Relaxed point defects in MgSe2 (Pa-3)

Each is one defect in a periodic cell, named by the atoms that it adds and removes. Nearby atoms may have rearranged, and its site needn't be the most stable one. Unless it was free, the lattice is the bulk crystal's, which may come from another functional.

One Mg vacancy (Mg15Se32, charge -2), relaxed in r2SCAN:
47
Lattice="6.4743 -6.4743 -6.4743 6.4743 6.4743 -6.4743 6.4743 -6.4743 6.4743" pbc="T T T"
Se 13.619 -0.697 -10.399
Mg 12.955 -3.198 -9.735
Se 10.396 -2.552 -9.028
Se 12.271 0.67 -8.998
Se 13.643 -2.556 -7.166
Se 9.029 0.689 -7.172
Se 15.469 -5.795 -7.148
Se 7.163 3.932 -7.145
Mg 9.699 -3.306 -6.508
Mg 9.667 3.257 -6.486
Se 16.869 -7.15 -5.787
Se 12.28 -3.917 -5.762
Se 10.387 -0.72 -5.81
Se 5.805 2.518 -5.802
Se 13.638 -7.172 -3.922
Se 9.024 -3.93 -3.93
Se 15.498 -3.925 -3.924
Se 7.189 -0.675 -3.918
Se 9.028 2.544 -3.925
Mg 9.643 -6.505 -3.257
Mg 16.207 -6.482 -3.284
Mg 6.444 -3.256 -3.313
Mg 12.98 -3.222 -3.17
Mg 3.217 0.005 -3.199
Mg 9.781 0.028 -3.227
Se 10.396 -9.021 -2.558
Se 12.235 -5.803 -2.566
Se 3.927 -2.551 -2.558
Se 10.4 -2.547 -2.553
Se 5.786 0.694 -2.562
Se 13.619 -8.994 -0.682
Se 9.036 -5.758 -0.674
Se 7.143 -2.559 -0.722
Se 2.554 0.672 -0.696
Mg 9.757 -9.734 0.002
Mg 6.475 -6.476 -0.004
Mg 12.949 -6.476 -0.005
Mg 9.724 -3.171 0.024
Mg 6.474 -0.001 -0.004
Se 12.261 -10.409 0.661
Se 10.394 -7.167 0.688
Se 5.781 -3.921 0.682
Se 3.954 -0.683 0.664
Se 7.153 -7.148 2.515
Se 9.028 -3.925 2.545
Mg 6.469 -3.28 3.251
Se 5.805 -5.781 3.916

One Mg vacancy (Mg15Se32, charge -1, atomic moments summing to 0.7 μB), relaxed in r2SCAN:
47
Lattice="6.4743 -6.4743 -6.4743 6.4743 6.4743 -6.4743 6.4743 -6.4743 6.4743" pbc="T T T"
Se 13.597 -0.687 -10.439
Mg 12.952 -3.206 -9.74
Se 10.395 -2.546 -9.033
Se 13.646 -2.548 -7.163
Se 9.031 0.687 -7.168
Se 15.497 -5.795 -7.144
Se 7.158 3.933 -7.125
Mg 9.696 -3.285 -6.503
Mg 9.662 3.245 -6.488
Se 16.87 -7.153 -5.783
Se 12.279 -3.92 -5.781
Se 10.394 -0.708 -5.807
Se 5.8 2.509 -5.801
Se 13.623 -7.169 -3.937
Se 9.022 -3.925 -3.93
Se 15.499 -3.926 -3.923
Se 7.18 -0.676 -3.918
Se 13.619 -0.674 -3.938
Se 9.033 2.531 -3.917
Mg 9.651 -6.489 -3.263
Mg 16.195 -6.477 -3.267
Mg 6.443 -3.246 -3.316
Mg 12.981 -3.231 -3.168
Mg 3.228 -0.001 -3.216
Mg 9.773 0.012 -3.221
Se 10.391 -9.009 -2.567
Se 12.243 -5.801 -2.566
Se 10.402 -2.552 -2.553
Se 3.926 -2.55 -2.559
Se 5.804 -5.803 -2.545
Se 5.801 0.692 -2.547
Se 13.624 -8.986 -0.683
Se 9.029 -5.769 -0.676
Se 7.145 -2.557 -0.703
Se 2.553 0.676 -0.7
Mg 9.762 -9.723 0.005
Mg 6.475 -6.476 -0.005
Mg 12.949 -6.476 -0.005
Mg 9.728 -3.192 0.02
Mg 6.475 -0.002 -0.005
Se 12.266 -10.41 0.641
Se 10.393 -7.164 0.684
Se 5.778 -3.93 0.679
Se 3.927 -0.683 0.661
Se 9.028 -3.931 2.55
Mg 6.472 -3.272 3.257
Se 5.827 -5.791 3.956

One interstitial Mg atom (Mg17Se32, charge +2), relaxed in r2SCAN:
49
Lattice="6.4743 -6.4743 -6.4743 6.4743 6.4743 -6.4743 6.4743 -6.4743 6.4743" pbc="T T T"
Se 13.572 -0.698 -10.412
Se 10.393 -2.533 -9.07
Se 12.238 0.704 -9.034
Se 13.643 -2.454 -7.3
Se 9.056 -5.728 -7.151
Se 8.973 0.638 -7.21
Se 7.179 3.947 -7.128
Mg 9.432 -2.981 -6.661
Mg 16.166 -3.239 -6.484
Mg 12.911 0.024 -6.474
Mg 9.678 3.102 -6.516
Mg 6.438 0.033 -6.414
Se 10.372 -0.688 -5.811
Se 12.788 -3.974 -5.74
Mg 10.823 -5.047 -4.841
Se 13.617 -7.188 -3.981
Se 8.993 2.51 -3.963
Se 15.512 -3.879 -3.899
Se 8.928 -3.802 -3.941
Se 7.146 -0.698 -3.917
Mg 16.182 -6.45 -3.289
Mg 9.717 0.006 -3.268
Mg 6.436 3.194 -3.292
Mg 6.331 -3.195 -3.247
Mg 13.071 -3.116 -3.161
Mg 9.464 -6.812 -2.931
Se 12.176 -5.766 -2.701
Se 10.426 -9.158 -2.574
Se 10.42 -2.527 -2.58
Se 5.781 0.687 -2.554
Se 3.907 -2.513 -2.502
Se 13.456 -8.957 -0.767
Se 9.098 0.686 -0.75
Se 7.186 -2.626 -0.745
Se 8.994 -5.749 -0.627
Mg 6.646 -0.12 -0.145
Mg 9.726 -3.202 -0.002
Se 5.767 -3.924 0.648
Se 3.92 -0.776 0.626
Se 12.237 -10.394 0.68
Se 10.387 -7.167 0.669
Se 12.243 -3.922 0.652
Se 10.415 -0.682 0.663
Se 7.189 -7.13 2.526
Se 9.024 -3.924 2.529
Mg 9.73 -6.457 3.206
Mg 6.482 -3.278 3.157
Se 5.799 -5.782 3.894
Mg 6.458 -6.442 6.436

One interstitial Mg atom (Mg17Se32, charge +1, atomic moments summing to 0.6 μB), relaxed in r2SCAN:
49
Lattice="6.4743 -6.4743 -6.4743 6.4743 6.4743 -6.4743 6.4743 -6.4743 6.4743" pbc="T T T"
Se 13.484 -0.636 -10.586
Se 10.412 -2.512 -9.065
Se 13.762 -2.398 -7.329
Se 9.019 0.665 -7.205
Mg 9.679 3.148 -6.559
Mg 9.733 -3.178 -6.535
Mg 6.518 -0.016 -6.407
Se 16.904 -7.08 -5.849
Se 10.422 -0.669 -5.832
Se 12.171 -4.008 -5.738
Mg 10.71 -5.508 -4.246
Se 13.671 -7.145 -3.984
Se 15.512 -3.903 -3.995
Se 9.035 2.555 -3.991
Se 8.924 -3.781 -3.94
Se 7.171 -0.681 -3.928
Mg 16.198 -6.445 -3.291
Mg 6.373 -3.181 -3.255
Mg 13.007 -3.192 -3.301
Mg 9.723 0.027 -3.292
Mg 6.446 3.253 -3.282
Se 10.528 -9.118 -2.639
Se 5.771 -5.74 -2.601
Se 3.887 -2.525 -2.587
Se 10.416 -2.499 -2.591
Se 5.794 0.727 -2.603
Se 12.433 -5.777 -2.471
Mg 8.769 -7.358 -2.362
Se 2.548 0.721 -0.764
Se 13.647 -9.001 -0.739
Se 7.178 -2.526 -0.736
Se 13.643 -2.514 -0.733
Se 9.029 0.728 -0.749
Se 9.07 -5.627 -0.587
Mg 6.506 0.034 -0.101
Mg 9.715 -9.71 -0.049
Mg 6.473 -6.45 -0.012
Mg 9.769 -3.089 -0.023
Se 3.905 -0.788 0.487
Se 12.271 -10.365 0.636
Se 5.795 -3.893 0.629
Se 12.278 -3.902 0.63
Se 10.428 -7.139 0.66
Se 7.181 -7.143 2.494
Se 9.088 -3.892 2.479
Mg 6.602 -3.234 3.145
Mg 9.724 -6.445 3.185
Se 5.801 -5.736 3.816
Mg 6.455 -6.397 6.299

One interstitial Se atom (Mg16Se33, charge +2), relaxed in r2SCAN:
49
Lattice="6.4743 -6.4743 -6.4743 6.4743 6.4743 -6.4743 6.4743 -6.4743 6.4743" pbc="T T T"
Se 13.645 -0.742 -10.081
Mg 9.701 0.05 -9.62
Se 10.409 -2.516 -9.023
Se 15.492 -5.764 -7.178
Se 7.231 -2.458 -7.155
Se 13.599 -2.505 -7.186
Se 7.247 3.772 -7.18
Se 9.05 0.734 -7.117
Mg 16.051 -3.21 -6.535
Mg 6.511 0.06 -6.452
Mg 12.999 -6.451 -6.442
Mg 9.811 -3.128 -6.426
Se 12.293 -3.912 -5.788
Se 10.42 -0.639 -5.761
Se 5.772 2.547 -5.767
Se 16.721 -7.177 -5.705
Se 10.465 -7.142 -5.744
Se 7.339 -5.646 -5.672
Se 13.676 -7.116 -3.892
Se 9.06 -3.893 -3.9
Se 15.547 -3.907 -3.947
Se 7.168 -0.668 -3.92
Se 9.006 2.602 -3.918
Mg 12.959 -3.264 -3.268
Mg 9.674 0.014 -3.268
Mg 12.992 -9.61 -3.244
Mg 6.417 3.112 -3.204
Mg 9.807 -6.417 -3.148
Mg 6.532 -3.144 -3.124
Se 10.412 -9.006 -2.544
Se 12.303 -5.757 -2.519
Se 5.773 -5.705 -2.452
Se 3.934 -2.533 -2.537
Se 10.435 -2.509 -2.512
Se 5.767 0.648 -2.52
Se 2.888 0.758 -0.817
Se 9.039 -5.792 -0.656
Se 7.193 -2.516 -0.64
Mg 12.314 -0.629 -0.647
Mg 9.686 -3.265 0.013
Mg 3.336 -3.237 0.039
Mg 6.492 -6.436 0.058
Se 10.444 -7.19 0.65
Se 12.218 -10.143 0.713
Se 5.834 -3.888 0.733
Se 7.179 -7.175 2.549
Se 9.035 -3.935 2.598
Mg 9.747 -6.529 3.097
Se 5.759 -5.692 3.759

One interstitial Se atom (Mg16Se33, charge -2), relaxed in r2SCAN:
49
Lattice="6.4743 -6.4743 -6.4743 6.4743 6.4743 -6.4743 6.4743 -6.4743 6.4743" pbc="T T T"
Se 13.647 -0.707 -10.404
Mg 9.76 0.116 -9.745
Mg 12.876 -3.281 -9.622
Se 10.347 -2.406 -9.159
Se 13.777 -2.495 -7.171
Se 9.027 0.709 -7.154
Se 7.206 3.962 -7.046
Se 10.765 -4.83 -6.656
Mg 9.255 -2.89 -6.675
Mg 19.387 -6.451 -6.453
Mg 16.189 -3.304 -6.413
Mg 6.436 0.067 -6.39
Mg 9.765 3.16 -6.361
Se 10.418 -0.69 -5.819
Se 5.745 -3.894 -5.744
Se 5.767 2.565 -5.747
Se 12.905 -3.978 -5.541
Se 7.147 -0.687 -3.969
Se 8.994 -3.971 -3.938
Se 15.518 -3.828 -3.85
Se 13.585 -0.702 -3.921
Se 13.754 -7.175 -3.766
Se 8.937 2.468 -3.809
Mg 9.8 -6.606 -3.326
Mg 9.597 -0.063 -3.26
Mg 6.491 -3.146 -3.24
Mg 13.005 -3.154 -3.049
Se 5.82 -5.773 -2.559
Se 10.392 -2.572 -2.608
Se 12.128 0.667 -2.626
Se 12.294 -5.742 -2.545
Se 10.385 -9.198 -2.423
Se 3.981 -2.488 -2.437
Se 5.679 0.725 -2.292
Se 2.086 0.937 -1.05
Se 13.297 -8.888 -0.8
Se 9.104 -5.805 -0.755
Se 7.202 -2.648 -0.688
Se 8.984 0.591 -0.696
Mg 9.745 -3.232 -0.062
Mg 6.577 -6.543 -0.044
Mg 6.388 -0.257 0.162
Se 5.911 -4.142 0.633
Se 10.425 -0.688 0.678
Se 10.383 -7.124 0.753
Se 4.178 -1.23 1.042
Se 9.004 -3.809 2.414
Mg 6.365 -3.26 3.11
Mg 9.658 -6.418 3.282

One interstitial Se atom (Mg16Se33, charge -4), loosely relaxed in r2SCAN:
49
Lattice="6.4743 -6.4743 -6.4743 6.4743 6.4743 -6.4743 6.4743 -6.4743 6.4743" pbc="T T T"
Se 13.623 -0.893 -10.19
Mg 9.75 0.189 -9.654
Se 10.492 -2.395 -9.374
Se 12.317 0.548 -8.814
Se 13.68 -2.597 -7.079
Se 9.17 0.884 -7.101
Se 7.193 3.928 -7.042
Mg 9.597 -2.916 -6.782
Mg 6.583 0.033 -6.531
Mg 12.723 -6.431 -6.416
Mg 16.166 -3.381 -6.376
Se 7.772 -5.068 -6.276
Se 10.447 -0.623 -5.772
Se 5.798 2.481 -5.759
Se 12.197 -3.794 -5.673
Se 10.652 -7.507 -5.417
Se 8.951 -4.071 -4.214
Se 13.753 -6.881 -3.971
Se 7.247 -0.771 -4.016
Se 15.359 -3.836 -3.78
Se 13.607 -0.673 -3.804
Se 9.035 2.48 -3.805
Mg 12.99 -9.46 -3.256
Mg 9.742 -6.544 -3.305
Mg 6.469 -3.29 -3.309
Mg 9.716 -0.09 -3.17
Mg 12.827 -3.164 -3.115
Mg 6.479 3.066 -3.132
Se 12.242 -5.696 -2.564
Se 10.402 -2.52 -2.476
Se 3.883 -2.44 -2.509
Se 5.711 0.564 -2.525
Se 10.415 -9.168 -2.351
Se 3.322 1.175 -1.187
Se 13.761 -8.599 -0.998
Se 7.116 -2.629 -0.757
Se 9.053 -5.865 -0.733
Se 8.866 0.628 -0.71
Mg 9.669 -3.3 -0.14
Mg 6.568 -6.563 0.101
Mg 3.374 -3.168 0.142
Mg 12.482 -0.355 0.326
Se 10.456 -7.206 0.655
Se 5.933 -4.052 0.742
Se 9.994 -0.835 0.803
Se 11.846 -10.809 1.097
Se 8.998 -3.81 2.358
Mg 9.657 -6.414 3.057
Se 5.768 -5.688 3.98

One interstitial Se atom (Mg16Se33, charge +1, atomic moments summing to 0.7 μB), relaxed in r2SCAN:
49
Lattice="6.4743 -6.4743 -6.4743 6.4743 6.4743 -6.4743 6.4743 -6.4743 6.4743" pbc="T T T"
Se 13.544 -0.75 -9.916
Mg 9.666 0.065 -9.62
Se 10.392 -2.5 -9.031
Se 15.509 -5.742 -7.186
Se 13.604 -2.512 -7.171
Se 7.188 -2.528 -7.141
Se 9.019 0.736 -7.104
Mg 13.034 -6.443 -6.479
Mg 16.103 -3.183 -6.516
Mg 6.495 0.009 -6.46
Mg 9.784 -3.154 -6.436
Se 12.298 -3.909 -5.769
Se 10.407 -0.649 -5.771
Se 16.731 -7.161 -5.708
Se 7.656 -5.979 -5.447
Se 7.213 -0.68 -3.954
Se 13.67 -7.115 -3.906
Se 9.061 -3.923 -3.899
Se 15.506 -3.899 -3.947
Se 8.993 2.622 -3.93
Mg 12.928 -3.249 -3.259
Mg 9.691 0.019 -3.272
Mg 12.991 -9.606 -3.231
Mg 9.789 -6.415 -3.185
Mg 6.5 -3.174 -3.22
Mg 6.392 3.086 -3.194
Se 10.396 -8.977 -2.563
Se 3.919 -2.535 -2.555
Se 5.775 0.611 -2.559
Se 12.288 -5.767 -2.528
Se 10.431 -2.486 -2.517
Se 5.671 -5.667 -2.37
Se 2.985 0.813 -0.898
Se 9.031 -5.744 -0.663
Se 13.676 -2.68 -0.729
Se 7.184 -2.528 -0.682
Mg 12.418 -0.456 -0.514
Mg 3.3 -3.212 0.013
Mg 9.695 -3.235 -0.009
Mg 6.483 -6.411 0.071
Se 10.417 -7.168 0.635
Se 4.07 -0.662 0.629
Se 12.172 -10.224 0.703
Se 5.819 -3.854 0.736
Se 12.243 -3.935 0.695
Se 7.175 -7.159 2.547
Se 9.029 -3.908 2.569
Mg 9.752 -6.515 3.092
Se 5.767 -5.688 3.778

One interstitial Se atom (Mg16Se33, charge -1, atomic moments summing to 0.6 μB), loosely relaxed in r2SCAN:
49
Lattice="6.4743 -6.4743 -6.4743 6.4743 6.4743 -6.4743 6.4743 -6.4743 6.4743" pbc="T T T"
Mg 9.762 0.084 -9.668
Se 10.395 -2.455 -9.069
Se 13.702 -2.577 -7.141
Se 9.031 0.767 -7.149
Se 7.182 4.021 -7.033
Se 10.342 -5.135 -6.904
Mg 16.185 -3.275 -6.419
Mg 9.475 -2.848 -6.375
Mg 6.493 0.04 -6.425
Mg 13.028 -6.586 -6.313
Mg 19.278 -6.483 -6.349
Se 10.46 -0.558 -5.788
Se 16.837 -7.165 -5.741
Se 5.781 -3.905 -5.735
Se 5.787 2.528 -5.743
Se 12.59 -3.954 -5.567
Se 10.705 -7.464 -5.451
Se 7.188 -0.689 -3.968
Se 13.491 -0.729 -4.041
Se 7.189 -7.174 -3.896
Se 9.051 -3.932 -3.886
Se 15.523 -3.878 -3.856
Se 8.984 2.55 -3.865
Se 13.767 -7.187 -3.748
Mg 9.796 -6.539 -3.228
Mg 6.53 -3.163 -3.224
Mg 9.605 -0.014 -3.249
Mg 6.414 3.151 -3.167
Mg 13.028 -3.178 -3.07
Se 12.099 0.656 -2.678
Se 10.409 -9.118 -2.452
Se 5.835 -5.751 -2.549
Se 12.327 -5.76 -2.503
Se 3.994 -2.501 -2.521
Se 10.412 -2.529 -2.533
Se 5.677 0.601 -2.403
Se 1.864 0.572 -1.29
Se 13.503 -8.979 -0.73
Se 9.076 -5.791 -0.721
Se 7.225 -2.587 -0.676
Se 9.016 0.669 -0.668
Mg 6.542 -6.495 -0.08
Mg 3.285 -3.179 0.044
Mg 9.763 -3.239 -0.013
Se 10.419 -7.17 0.666
Se 5.879 -4.011 0.662
Se 9.051 -3.839 2.476
Mg 9.653 -6.512 3.097
Mg 6.461 -3.293 3.199

One interstitial Se atom (Mg16Se33, charge -3, atomic moments summing to 0.6 μB), loosely relaxed in r2SCAN:
49
Lattice="6.4743 -6.4743 -6.4743 6.4743 6.4743 -6.4743 6.4743 -6.4743 6.4743" pbc="T T T"
Se 13.659 -0.732 -10.361
Mg 9.781 0.154 -9.779
Mg 12.898 -3.283 -9.62
Se 10.38 -2.387 -9.209
Se 12.3 0.621 -8.942
Se 13.82 -2.512 -7.157
Se 9.072 0.752 -7.167
Se 7.194 3.991 -7.028
Mg 9.191 -2.87 -6.768
Se 10.726 -4.796 -6.669
Mg 19.334 -6.421 -6.391
Mg 16.259 -3.334 -6.374
Mg 6.485 0.052 -6.438
Se 10.396 -0.705 -5.822
Se 5.777 2.544 -5.759
Se 5.629 -4.082 -5.563
Se 12.895 -3.971 -5.542
Se 7.135 -0.7 -3.968
Se 13.784 -7.083 -3.889
Se 8.973 -3.985 -3.927
Se 13.584 -0.706 -3.905
Se 15.465 -3.796 -3.809
Se 8.947 2.477 -3.81
Mg 9.816 -6.615 -3.315
Mg 6.442 -3.202 -3.264
Mg 9.593 -0.062 -3.271
Mg 12.98 -3.143 -3.034
Se 12.308 -5.721 -2.604
Se 10.373 -2.577 -2.605
Se 12.128 0.693 -2.632
Se 10.427 -9.217 -2.41
Se 3.959 -2.473 -2.412
Se 5.672 0.725 -2.306
Se 2.06 0.926 -1.042
Se 13.352 -8.749 -0.918
Se 9.111 -5.829 -0.745
Se 7.189 -2.662 -0.71
Se 8.983 0.582 -0.714
Mg 9.725 -3.271 -0.075
Mg 6.576 -6.572 -0.001
Mg 3.305 -3.299 0.126
Mg 6.391 -0.225 0.112
Se 5.932 -4.133 0.672
Se 10.365 -0.761 0.66
Se 10.414 -7.124 0.768
Se 4.188 -1.207 1.034
Se 9.025 -3.828 2.415
Mg 6.44 -3.173 3.135
Mg 9.651 -6.42 3.292

Mg in place of one Se atom (Mg17Se31, charge +2), relaxed in r2SCAN:
48
Lattice="6.4743 -6.4743 -6.4743 6.4743 6.4743 -6.4743 6.4743 -6.4743 6.4743" pbc="T T T"
Se 10.531 -2.453 -9.245
Se 13.645 -2.494 -7.2
Se 9.075 0.738 -7.176
Se 7.298 -2.512 -7.112
Se 9.079 -5.583 -6.892
Mg 10.018 -2.989 -6.815
Mg 6.528 0.061 -6.456
Mg 13.013 -6.456 -6.427
Mg 16.091 -3.249 -6.387
Mg 9.673 3.259 -6.392
Se 12.296 -3.904 -5.844
Se 10.441 -0.629 -5.799
Se 10.441 -7.125 -5.662
Se 6.059 -3.875 -5.582
Mg 8.402 -4.554 -4.545
Se 13.686 -7.178 -3.88
Se 7.364 -6.905 -3.875
Se 15.428 -3.878 -3.882
Se 7.107 -0.661 -3.9
Se 13.627 -0.718 -3.883
Se 9.064 2.476 -3.874
Mg 16.21 -6.392 -3.279
Mg 12.743 -3.221 -3.258
Mg 9.692 -0.203 -3.22
Mg 6.559 3.146 -3.245
Se 9.931 -3.019 -3.022
Mg 6.134 -2.937 -2.985
Mg 9.968 -6.831 -2.938
Se 12.233 0.667 -2.554
Se 12.321 -5.798 -2.517
Se 5.836 -5.656 -2.518
Se 3.703 -2.418 -2.457
Se 5.751 0.696 -2.5
Se 10.499 -9.259 -2.415
Se 9.052 -5.844 -0.661
Se 13.607 -2.552 -0.723
Se 9.062 0.678 -0.711
Se 7.155 -2.514 -0.627
Mg 9.733 -3.26 -0.207
Mg 12.89 -0.058 -0.06
Mg 6.499 -6.427 0.063
Se 10.453 -7.206 0.691
Se 5.78 -3.884 0.734
Se 12.238 -3.893 0.674
Se 10.397 -0.727 0.658
Se 9.083 -3.888 2.48
Mg 9.709 -6.393 3.139
Mg 6.568 -3.28 3.257

Mg in place of one Se atom (Mg17Se31, charge -2), loosely relaxed in r2SCAN:
48
Lattice="6.4743 -6.4743 -6.4743 6.4743 6.4743 -6.4743 6.4743 -6.4743 6.4743" pbc="T T T"
Se 13.6 -0.796 -10.421
Se 10.369 -2.51 -9.033
Se 13.663 -2.586 -7.157
Se 9.085 0.651 -7.167
Se 7.236 3.845 -7.075
Se 8.977 -5.661 -6.959
Mg 12.868 -6.316 -6.5
Mg 9.585 -2.968 -6.451
Mg 6.525 -0.228 -6.502
Mg 9.695 3.16 -6.335
Se 10.719 -0.577 -5.949
Se 5.874 2.395 -5.756
Se 16.881 -7.179 -5.748
Se 10.388 -7.138 -5.723
Se 12.21 -3.829 -5.719
Se 8.009 -1.649 -4.422
Se 13.632 -7.177 -3.977
Se 15.444 -3.932 -3.858
Se 8.986 2.369 -3.881
Mg 5.659 -1.671 -3.748
Mg 16.188 -6.459 -3.257
Mg 9.749 -6.807 -3.152
Mg 12.942 -3.222 -3.165
Mg 9.877 -0.225 -3.22
Mg 3.221 0.115 -3.153
Mg 6.394 3.063 -3.166
Se 5.796 -5.681 -2.766
Mg 8.136 -3.603 -2.72
Se 10.419 -9.237 -2.533
Se 12.252 -5.871 -2.546
Se 10.565 -2.619 -2.475
Se 5.7 0.63 -2.47
Se 3.736 -2.567 -2.359
Se 8.899 -5.474 -1.187
Se 13.527 -9.184 -0.955
Se 9.05 0.635 -0.693
Se 7.157 -2.356 -0.615
Mg 6.668 -6.388 -0.28
Mg 9.884 -3.259 -0.048
Mg 12.942 -0.08 -0.013
Mg 9.801 -9.713 0.103
Se 12.316 -10.508 0.621
Se 5.831 -3.925 0.58
Se 10.626 -7.339 0.917
Se 7.234 -7.153 2.478
Se 9.063 -3.9 2.487
Mg 6.485 -3.321 3.06
Se 5.861 -5.81 3.874

Mg in place of one Se atom (Mg17Se31, charge -4), relaxed in r2SCAN:
48
Lattice="6.4743 -6.4743 -6.4743 6.4743 6.4743 -6.4743 6.4743 -6.4743 6.4743" pbc="T T T"
Se 13.524 -0.697 -10.541
Mg 12.957 -3.291 -9.527
Se 12.11 0.656 -9.174
Se 10.347 -2.452 -9.147
Se 13.784 -2.394 -7.262
Se 15.375 -5.719 -7.097
Se 9.005 0.602 -7.092
Se 7.293 3.805 -7.027
Mg 9.673 -3.14 -6.726
Mg 12.631 -6.153 -6.439
Mg 9.738 3.079 -6.402
Mg 6.514 -0.308 -6.175
Se 10.672 -0.67 -5.955
Se 16.743 -7.032 -5.654
Se 5.856 2.428 -5.716
Se 11.366 -4.11 -5.127
Se 7.88 -1.655 -4.17
Se 13.539 -7.093 -3.952
Se 15.389 -3.902 -3.903
Se 9.037 2.427 -3.905
Mg 9.487 -3.529 -3.487
Mg 3.429 0.012 -3.289
Mg 9.762 -6.8 -3.19
Mg 16.011 -6.412 -3.211
Mg 6.191 -3.23 -3.177
Mg 9.809 -0.077 -3.231
Mg 12.891 -3.213 -3.145
Se 10.513 -9.195 -2.592
Se 3.789 -2.59 -2.444
Se 5.724 0.801 -2.425
Se 12.279 -5.939 -2.285
Se 10.859 -2.094 -2.087
Se 8.817 -5.107 -1.593
Se 13.574 -9.165 -0.857
Se 7.001 -2.275 -0.671
Se 2.42 0.589 -0.691
Mg 6.781 -6.436 -0.315
Mg 9.734 -3.141 -0.058
Mg 12.814 -0.135 -0.142
Mg 9.661 -9.537 0.019
Se 12.241 -10.541 0.568
Se 5.859 -3.953 0.583
Se 3.778 -0.825 0.673
Se 10.556 -7.26 0.825
Se 7.252 -7.1 2.425
Se 9.056 -3.919 2.443
Mg 6.546 -3.225 3.051
Se 5.927 -5.665 3.788

Mg in place of one Se atom (Mg17Se31, charge -1, atomic moments summing to 0.6 μB), loosely relaxed in r2SCAN:
48
Lattice="6.4743 -6.4743 -6.4743 6.4743 6.4743 -6.4743 6.4743 -6.4743 6.4743" pbc="T T T"
Se 13.682 -0.75 -10.407
Mg 9.727 0.043 -9.723
Se 10.385 -2.492 -9.032
Se 13.648 -2.59 -7.165
Se 9.11 0.676 -7.184
Se 7.218 3.86 -7.094
Se 8.966 -5.641 -6.942
Mg 6.57 -0.194 -6.552
Mg 12.868 -6.332 -6.518
Mg 9.584 -2.977 -6.459
Mg 16.213 -3.289 -6.445
Mg 9.689 3.193 -6.352
Se 10.696 -0.588 -5.947
Se 5.889 2.41 -5.752
Se 16.9 -7.151 -5.736
Se 10.389 -7.133 -5.736
Se 12.204 -3.841 -5.731
Se 7.99 -1.67 -4.428
Se 13.639 -7.177 -3.989
Se 15.448 -3.93 -3.892
Se 8.976 2.363 -3.9
Mg 5.663 -1.618 -3.749
Mg 12.927 -3.24 -3.179
Mg 9.861 -0.265 -3.226
Mg 6.413 3.074 -3.172
Mg 9.799 -6.823 -3.139
Mg 3.174 0.15 -3.103
Se 5.964 -5.601 -2.706
Mg 8.069 -3.663 -2.711
Se 10.416 -9.262 -2.551
Se 12.268 -5.855 -2.569
Se 10.5 -2.724 -2.475
Se 5.673 0.636 -2.497
Se 3.728 -2.532 -2.416
Se 13.521 -9.166 -0.969
Se 9.002 -5.617 -0.948
Se 9.041 0.607 -0.71
Se 7.184 -2.406 -0.605
Mg 6.658 -6.429 -0.177
Mg 9.891 -3.218 0
Mg 12.944 -0.047 -0.004
Se 12.263 -10.444 0.598
Se 5.816 -3.939 0.587
Se 10.558 -7.306 0.788
Se 7.223 -7.175 2.505
Se 9.067 -3.878 2.495
Mg 6.472 -3.326 3.059
Se 5.836 -5.829 3.88

Se in place of one Mg atom (Mg15Se33, charge -2), loosely relaxed in r2SCAN:
48
Lattice="6.4743 -6.4743 -6.4743 6.4743 6.4743 -6.4743 6.4743 -6.4743 6.4743" pbc="T T T"
Se 13.6 -0.733 -10.412
Mg 12.949 -3.206 -9.733
Mg 9.694 0.071 -9.528
Se 10.398 -2.546 -8.986
Se 12.283 0.659 -9.01
Se 13.639 -2.613 -7.196
Se 7.41 3.605 -7.193
Se 7.163 -2.521 -7.14
Se 15.264 -5.765 -7.018
Se 9.054 0.72 -7.041
Mg 12.967 -0.071 -6.54
Mg 6.48 0.013 -6.459
Mg 12.828 -6.465 -6.437
Mg 9.656 -3.346 -6.4
Se 10.423 -0.795 -5.781
Se 5.833 2.532 -5.786
Se 12.247 -3.892 -5.736
Se 16.449 -7.201 -5.545
Se 13.651 -7.054 -3.875
Se 9.058 -3.921 -3.883
Se 15.539 -3.917 -3.906
Se 7.196 -0.682 -3.89
Se 9.072 2.523 -3.884
Mg 9.599 -6.43 -3.278
Mg 6.559 -3.293 -3.3
Mg 13.055 -9.552 -3.233
Mg 12.976 -3.256 -3.182
Mg 3.303 -0.018 -3.215
Mg 9.694 0.024 -3.182
Se 5.782 0.706 -2.563
Se 10.439 -9.025 -2.536
Se 12.15 -5.795 -2.499
Se 3.982 -2.571 -2.524
Se 10.594 -2.248 -2.347
Se 11.87 -0.284 -1
Se 9.067 -5.762 -0.682
Se 7.142 -2.545 -0.723
Se 2.578 0.655 -0.744
Mg 9.747 -9.727 0.016
Mg 9.715 -3.22 -0.009
Mg 3.367 -3.279 0.067
Se 12.236 -10.332 0.702
Se 10.436 -7.183 0.661
Se 5.865 -3.945 0.714
Se 3.904 -0.701 0.684
Se 7.383 -7.246 2.341
Se 9.069 -3.928 2.554
Se 5.921 -5.72 3.463
